Relaxed crystal structures

CsNi3In5 (P6/mmm), relaxed in r2SCAN:
{"group": "P6/mmm", "cell": {"a": 5.154, "c": 10.272}, "sites": [["Cs", "1a", 0, 0, 0], ["Ni", "3g", 0.5, 0, 0.5], ["In", "1b", 0, 0, 0.5], ["In", "4h", "1/3", "2/3", 0.2855]]}

Cs2Ni3In5 (R-3m), relaxed in r2SCAN:
{"group": "R-3m", "cell": {"a": 5.194, "c": 46.069}, "sites": [["Cs", "6c", 0, 0, 0.1035], ["Ni", "9e", 0.5, 0, 0], ["In", "3a", 0, 0, 0], ["In", "6c", 0, 0, 0.2859], ["In", "6c", 0, 0, 0.3808]]}

Cs2Rb2Ni3In5 (P-3m1), relaxed in r2SCAN:
{"group": "P-3m1", "cell": {"a": 5.199, "c": 23.01}, "sites": [["Cs", "2c", 0, 0, 0.2065], ["Rb", "2d", "1/3", "2/3", 0.4112], ["Ni", "3e", 0.5, 0, 0], ["In", "1a", 0, 0, 0], ["In", "2d", "1/3", "2/3", 0.0949], ["In", "2d", "1/3", "2/3", 0.9051]]}

Cs2K2Ni3In5 (P-3m1), relaxed in r2SCAN:
{"group": "P-3m1", "cell": {"a": 5.182, "c": 22.264}, "sites": [["Cs", "2c", 0, 0, 0.2149], ["K", "2d", "1/3", "2/3", 0.4185], ["Ni", "3e", 0.5, 0, 0], ["In", "1a", 0, 0, 0], ["In", "2d", "1/3", "2/3", 0.0983], ["In", "2d", "1/3", "2/3", 0.9017]]}

Cs4Ni3In5 (P-3m1), no spin, relaxed in r2SCAN:
{"group": "P-3m1", "cell": {"a": 5.221, "c": 23.957}, "sites": [["Cs", "2c", 0, 0, 0.1972], ["Cs", "2d", "1/3", "2/3", 0.4044], ["Ni", "3e", 0.5, 0, 0], ["In", "1a", 0, 0, 0], ["In", "2d", "1/3", "2/3", 0.0909], ["In", "2d", "1/3", "2/3", 0.9092]]}

Cs2Ni3Tl2In5 (P6/mmm), no spin, relaxed in r2SCAN:
{"group": "P6/mmm", "cell": {"a": 5.162, "c": 16.293}, "sites": [["Cs", "2e", 0, 0, 0.3103], ["Ni", "3f", 0.5, 0, 0], ["Tl", "2d", "1/3", "2/3", 0.5], ["In", "1a", 0, 0, 0], ["In", "4h", "1/3", "2/3", 0.135]]}

Na2Ni3In7 (P-3m1), relaxed in r2SCAN:
{"group": "P-3m1", "cell": {"a": 5.168, "c": 11.295}, "sites": [["Na", "2c", 0, 0, 0.342], ["Ni", "3e", 0.5, 0, 0], ["In", "1a", 0, 0, 0], ["In", "2d", "1/3", "2/3", 0.1952], ["In", "2d", "1/3", "2/3", 0.8068], ["In", "2d", "1/3", "2/3", 0.483]]}
